Relaxed crystal structures

Bi2ZnZrO6 (P-3m1), relaxed in r2SCAN+rVV10:
{"group": "P-3m1", "cell": {"a": 5.918, "c": 5.49}, "sites": [["Bi", "2d", "1/3", "2/3", 0.0675], ["Zn", "1a", 0, 0, 0], ["Zr", "1b", 0, 0, 0.5], ["O", "6i", 0.1561, 0.8439, 0.252]]}

Bi2ZnZrO6 (R3), relaxed in r2SCAN+rVV10:
{"group": "R3", "cell": {"a": 5.738, "c": 14.251}, "sites": [["Bi", "3a", 0, 0, 0], ["Bi", "3a", 0, 0, 0.5001], ["Zn", "3a", 0, 0, 0.2234], ["Zr", "3a", 0, 0, 0.7186], ["O", "9b", 0.4278, 0.0293, 0.9464], ["O", "9b", 0.9777, 0.5701, 0.4468]]}

Bi2ZnZrO6 (P21/c), relaxed in r2SCAN+rVV10:
{"group": "P2_1/c", "cell": {"a": 5.532, "b": 5.891, "c": 9.654, "beta": 124.51}, "sites": [["Bi", "4e", 0.2412, 0.0445, 0.7516], ["Zn", "2a", 0, 0, 0], ["Zr", "2d", 0.5, 0, 0.5], ["O", "4e", 0.1294, 0.1846, 0.4461], ["O", "4e", 0.2696, 0.6932, 0.4453], ["O", "4e", 0.3667, 0.0363, 0.249]]}

Bi2ZnZrO6 (P21/c), relaxed in r2SCAN+rVV10:
{"group": "P2_1/c", "cell": {"a": 7.89, "b": 5.854, "c": 11.746, "beta": 90.22}, "sites": [["Bi", "4e", -0.0175, 0.6674, 0.1255], ["Bi", "4e", 0.5025, 0.6882, 0.1275], ["Zn", "4e", 0.2493, 0.2365, 0.1253], ["Zr", "4e", 0.7516, 0.2205, 0.1192], ["O", "4e", -0.0006, 0.298, 0.171], ["O", "4e", 0.5013, 0.3259, 0.084], ["O", "4e", 0.2803, 0.0617, 0.2773], ["O", "4e", 0.6986, 0.0522, 0.2656], ["O", "4e", 0.1821, -0.016, 0.5021], ["O", "4e", 0.224, 0.0279, -0.0091]]}

Bi2ZnZrO6 (Cc), relaxed in r2SCAN+rVV10:
{"group": "Cc", "cell": {"a": 9.367, "b": 10.905, "c": 5.353, "beta": 86.48}, "sites": [["Bi", "4a", 0.305, 0.1074, 0.77], ["Bi", "4a", 0.685, 0.1097, 0.7643], ["Zr", "4a", -0.0038, 0.0969, 0.3048], ["Zn", "4a", -0.0165, 0.2945, 0.7431], ["O", "4a", 0.1331, 0.0101, 0.0345], ["O", "4a", 0.8652, 0.0429, 1.0096], ["O", "4a", 0.1396, 0.2335, 0.4976], ["O", "4a", 0.8421, 0.2053, 0.5368], ["O", "4a", 0.0078, 0.267, 1.0853], ["O", "4a", 0.9346, 0.4509, 0.5947]]}

Bi2ZnZrO6 (Cmc21), relaxed in r2SCAN+rVV10:
{"group": "Cmc2_1", "cell": {"a": 9.23, "b": 10.922, "c": 5.353}, "sites": [["Bi", "8b", 0.3152, 0.112, 0.767], ["Zr", "4a", 0, 0.0941, 0.3154], ["Zn", "4a", 0, 0.2962, 0.7421], ["O", "8b", 0.1376, 0.0279, 0.0331], ["O", "8b", 0.1534, 0.2207, 0.5152], ["O", "4a", 0, 0.2636, 0.0876], ["O", "4a", 0, 0.451, 0.5671]]}

Bi2ZnZrO6 (P21), relaxed in r2SCAN+rVV10:
{"group": "P2_1", "cell": {"a": 5.398, "b": 5.206, "c": 9.762, "beta": 88.37}, "sites": [["Bi", "2a", 0.4663, 0.78, 0.1438], ["Bi", "2a", -0.048, 0.7416, 0.3893], ["Zr", "2a", 0.0057, 0.3157, 0.1134], ["Zn", "2a", 0.4956, 0.2925, 0.388], ["O", "2a", 0.251, 0.0716, -0.011], ["O", "2a", 0.7659, 0.076, -0.0022], ["O", "2a", 0.0353, -0.0347, 0.2252], ["O", "2a", 0.7616, 0.4606, 0.2788], ["O", "2a", 0.2546, 0.4599, 0.2666], ["O", "2a", 0.418, 0.4327, 0.575]]}

Bi2ZnZrO6 (P21), relaxed in r2SCAN+rVV10:
{"group": "P2_1", "cell": {"a": 7.169, "b": 5.22, "c": 7.926, "beta": 112.63}, "sites": [["Bi", "2a", 0.2761, 0.78, 0.3811], ["Bi", "2a", 0.5216, 0.7691, 0.8312], ["Zr", "2a", 0.9226, 0.3207, 0.1078], ["Zn", "2a", 0.8347, 0.7935, 0.3929], ["O", "2a", 0.1505, 0.0422, 0.1509], ["O", "2a", 0.811, 0.0536, 0.8694], ["O", "2a", -0.0001, 0.4963, 0.3725], ["O", "2a", 0.7738, 0.0598, 0.2086], ["O", "2a", 0.6397, 0.5207, 0.0591], ["O", "2a", 0.5871, 0.7036, 0.4277]]}

La2ZnZrO6 (Cmc21), relaxed in r2SCAN+rVV10:
{"group": "Cmc2_1", "cell": {"a": 9.22, "b": 11.151, "c": 5.443}, "sites": [["La", "8b", 0.1892, 0.1107, 0], ["Zn", "4a", 0, 0.2031, 0.4739], ["Zr", "4a", 0, 0.4042, 0.0623], ["O", "4a", 0, 0.0423, 0.3321], ["O", "4a", 0, 0.2406, 0.8143], ["O", "8b", 0.1399, 0.4777, 0.7862], ["O", "8b", 0.1472, 0.2831, 0.2497]]}

Bi2ZnZrO6 (P21), relaxed in r2SCAN+rVV10:
{"group": "P2_1", "cell": {"a": 5.457, "b": 5.19, "c": 29.505, "beta": 90.27}, "sites": [["Zr", "2a", 0.9277, 0.04, 0.0458], ["Zr", "2a", 0.4405, 0.4701, 0.0463], ["Zr", "2a", 0.9362, 0.5122, 0.1237], ["Bi", "2a", 0.4028, 0.9694, 0.1329], ["Bi", "2a", 0.9039, 0.9302, 0.2142], ["Bi", "2a", 0.997, 0.4201, 0.2876], ["Bi", "2a", 0.9535, -0.047, 0.3912], ["Bi", "2a", 0.5038, 0.4498, 0.3585], ["Bi", "2a", 0.4603, 0.9193, 0.4622], ["Zn", "2a", 0.4421, 0.4894, 0.2139], ["Zn", "2a", 0.4624, 0.9891, 0.2834], ["Zn", "2a", 0.9929, 0.4932, 0.4673], ["O", "2a", 0.1339, 0.282, 0.0052], ["O", "2a", 0.6322, 0.2202, 0.0059], ["O", "2a", 0.1522, 0.7646, 0.0835], ["O", "2a", 0.6629, 0.7457, 0.0837], ["O", "2a", 0.708, 0.2618, 0.0892], ["O", "2a", 0.2031, 0.2731, 0.0886], ["O", "2a", 0.996, 0.1635, 0.1626], ["O", "2a", 0.7027, 0.6552, 0.1764], ["O", "2a", 0.1921, 0.66, 0.1751], ["O", "2a", 0.5333, 0.1274, 0.2219], ["O", "2a", 0.3979, 0.6256, 0.2771], ["O", "2a", 0.7206, 0.1696, 0.3195], ["O", "2a", 0.2286, 0.1727, 0.3229], ["O", "2a", 0.9096, 0.6248, 0.3451], ["O", "2a", 0.5483, 0.127, 0.4049], ["O", "2a", 0.2291, 0.6729, 0.4271], ["O", "2a", 0.7368, 0.6728, 0.4311], ["O", "2a", 0.0544, 0.1285, 0.4701]]}

Bi2ZnZrO6 (Pc), relaxed in r2SCAN+rVV10:
{"group": "Pc", "cell": {"a": 5.278, "b": 10.104, "c": 5.495, "beta": 85.74}, "sites": [["Bi", "2a", 0.5412, 0.1355, 0.7534], ["Bi", "2a", 0.5, 0.3846, 0.28], ["Zr", "2a", 0.062, 0.1101, 0.3153], ["Zn", "2a", 1.02, 0.3294, 0.8414], ["O", "2a", 0.3182, -0.0026, 0.0354], ["O", "2a", 0.841, 0.0076, 0.0771], ["O", "2a", 0.2135, 0.2521, 0.5832], ["O", "2a", 0.7288, 0.2303, 0.3788], ["O", "2a", 0.2304, 0.2608, 0.0885], ["O", "2a", 0.7177, 0.5898, 0.4334]]}

Bi2ZnZrO6 (P21/c), relaxed in r2SCAN+rVV10:
{"group": "P2_1/n", "cell": {"a": 5.371, "b": 5.201, "c": 19.658, "beta": 89.02}, "sites": [["Bi", "4e", 0.2164, 0.4603, 0.072], ["Bi", "4e", 0.7079, 0.4249, 0.1942], ["Zr", "4e", 0.7409, -0.0034, 0.0582], ["Zn", "4e", 0.2428, 0.9753, 0.1952], ["O", "4e", 0.0215, 0.7598, 0.9981], ["O", "4e", 0.5229, 0.767, -0.0079], ["O", "4e", 0.775, 0.643, 0.1108], ["O", "4e", 0.5111, 0.1407, 0.1412], ["O", "4e", 0.0022, 0.1465, 0.1341], ["O", "4e", 0.1688, 0.1144, 0.2878]]}

Bi2ZnZrO6 (Pc), relaxed in r2SCAN+rVV10:
{"group": "Pc", "cell": {"a": 5.385, "b": 9.738, "c": 5.236, "beta": 87.04}, "sites": [["Bi", "2a", 0.474, 0.1476, 0.78], ["Bi", "2a", 0.9665, 0.3887, 0.7399], ["Zr", "2a", -0.0052, 0.1117, 0.3191], ["Zn", "2a", 0.5065, 0.3911, 0.3045], ["O", "2a", 0.2412, 0.9904, 0.069], ["O", "2a", 0.7566, -0.0048, 0.09], ["O", "2a", 0.0313, 0.2288, 0.9767], ["O", "2a", 0.7605, 0.2738, 0.4771], ["O", "2a", 0.2542, 0.2731, 0.4677], ["O", "2a", 0.5851, 0.4236, 0.9436]]}

Bi2ZnZrO6 (Cc), relaxed in r2SCAN+rVV10:
{"group": "Cc", "cell": {"a": 10.236, "b": 11.236, "c": 5.19, "beta": 85.73}, "sites": [["Bi", "4a", 0.27, 0.1384, 0.78], ["Bi", "4a", 0.0614, 0.3762, 0.7718], ["Zr", "4a", 0.0129, 0.0931, 0.2657], ["Zn", "4a", 0.7879, 0.1266, 0.7416], ["O", "4a", 0.1497, -0.0339, 0.0216], ["O", "4a", 0.9135, 0.0469, -0.0485], ["O", "4a", 0.2093, 0.2838, 0.5479], ["O", "4a", 0.9012, 0.2128, 0.4725], ["O", "4a", 0.1214, 0.2158, 0.0201], ["O", "4a", 0.6403, -0.0435, 1.0982]]}

Bi2ZnZrO6 (P21/c), relaxed in r2SCAN+rVV10:
{"group": "P2_1/c", "cell": {"a": 8.072, "b": 5.483, "c": 5.878, "beta": 91.13}, "sites": [["Bi", "4e", 0.217, 0.0034, 0.4411], ["Zn", "2a", 0, 0, 0], ["Zr", "2b", 0.5, 0, 0], ["O", "4e", 0.0349, 0.1698, 0.6817], ["O", "4e", 0.2507, 0.6158, 0.5352], ["O", "4e", 0.4406, 0.1941, 0.6998]]}

Bi2ZnZrO6 (Pc), relaxed in r2SCAN+rVV10:
{"group": "Pc", "cell": {"a": 8.153, "b": 5.775, "c": 5.793, "beta": 89.3}, "sites": [["Bi", "2a", 0.21, 0.7762, 0.43], ["Bi", "2a", 0.759, 0.7643, 0.4172], ["Zn", "2a", 0.0118, 0.7356, 0.9782], ["Zr", "2a", 0.5067, 0.7449, 0.9875], ["O", "2a", 0.0713, 0.9668, 0.7333], ["O", "2a", 0.9923, 0.5797, 0.3366], ["O", "2a", 0.269, 0.3297, 0.5437], ["O", "2a", 0.7727, 0.1739, 0.5461], ["O", "2a", 0.4967, 0.021, 0.7757], ["O", "2a", 0.5827, 0.503, 0.2563]]}

Bi2ZnZrO6 (P21), relaxed in r2SCAN:
{"group": "P2_1", "cell": {"a": 5.564, "b": 8.124, "c": 5.939, "beta": 91.68}, "sites": [["Bi", "2a", 0.501, 0.2687, 0.0317], ["Bi", "2a", -0.0003, 0.295, 0.5844], ["Zn", "2a", 0.0087, 0.012, -0.0196], ["Zr", "2a", 0.5038, 0.0148, 0.5084], ["O", "2a", 0.5964, 0.2569, 0.4622], ["O", "2a", 0.8822, 0.254, 0.9577], ["O", "2a", 0.1812, 0.0243, 0.319], ["O", "2a", 0.3404, 0.0503, 0.8187], ["O", "2a", 0.1836, 0.456, 0.3119], ["O", "2a", 0.3133, 0.438, 0.7872]]}

Bi2ZnZrO6 (Pba2), relaxed in r2SCAN+rVV10:
{"group": "Pba2", "cell": {"a": 5.753, "b": 11.617, "c": 8.086}, "sites": [["Bi", "4c", 0.7035, 0.1235, 0.03], ["Bi", "4c", 0.6998, 0.1224, 0.4781], ["Zn", "4c", 0.2352, 0.1204, 0.2349], ["Zr", "4c", 0.2495, 0.1243, 0.7393], ["O", "4c", 0.3129, 0.1733, -0.0223], ["O", "4c", 0.3277, 0.0862, 0.4795], ["O", "4c", 0.1146, 0.2805, 0.2562], ["O", "4c", 0.0429, 0.2621, 0.6683], ["O", "2b", 0, 0.5, 0.1746], ["O", "2b", 0, 0.5, 0.784], ["O", "2a", 0, 0, 0.1844], ["O", "2a", 0, 0, 0.7464]]}

Bi2ZnZrO6 (P21/c), relaxed in r2SCAN+rVV10:
{"group": "P2_1/c", "cell": {"a": 40.45, "b": 5.258, "c": 5.348, "beta": 91.22}, "sites": [["Bi", "4e", 0.0392, 0.0415, 0.3181], ["Bi", "4e", 0.1145, 0.0428, 0.7313], ["Bi", "4e", 0.2679, 0.5419, 0.7535], ["Bi", "4e", 0.341, 0.5261, 0.3556], ["Zn", "4e", 0.1736, 0.5652, 0.7212], ["Zn", "4e", 0.2091, 0.0644, 0.7264], ["Zr", "4e", 0.4092, 0.0434, 0.3241], ["Zr", "4e", 0.4654, 0.5419, 0.3315], ["O", "4e", 0.0178, 0.1241, 0.6833], ["O", "4e", 0.0768, 0.2189, 0.0182], ["O", "4e", 0.1344, 0.1075, 0.3503], ["O", "4e", 0.1692, 0.5889, 0.3557], ["O", "4e", 0.2136, 0.0898, 0.3626], ["O", "4e", 0.2479, 0.6111, 0.3686], ["O", "4e", 0.3051, 0.6965, 0.06], ["O", "4e", 0.3657, 0.6525, 0.7231], ["O", "4e", 0.3829, 0.1708, 0.6317], ["O", "4e", 0.4309, 0.7503, 0.5639], ["O", "4e", 0.4439, 0.2476, 0.0816], ["O", "4e", 0.4918, 0.6714, 0.6614]]}

La2ZnZrO6 (P21/c), relaxed in r2SCAN+rVV10:
{"group": "P2_1/c", "cell": {"a": 8.232, "b": 5.599, "c": 5.777, "beta": 90.84}, "sites": [["La", "4e", 0.2207, 0.0136, 0.4482], ["Zn", "2a", 0, 0, 0], ["Zr", "2b", 0.5, 0, 0], ["O", "4e", 0.0418, 0.2027, 0.6994], ["O", "4e", 0.2587, 0.5994, 0.5296], ["O", "4e", 0.4381, 0.2036, 0.7047]]}

La2ZnZrO6 (P21/c), relaxed in r2SCAN+rVV10:
{"group": "P2_1/c", "cell": {"a": 5.662, "b": 5.796, "c": 9.828, "beta": 124.76}, "sites": [["La", "4e", 0.2365, 0.0471, 0.7486], ["Zn", "2a", 0, 0, 0], ["Zr", "2d", 0.5, 0, 0.5], ["O", "4e", 0.1535, 0.2003, 0.4494], ["O", "4e", 0.2459, 0.706, 0.4461], ["O", "4e", 0.3512, 0.0325, 0.2517]]}
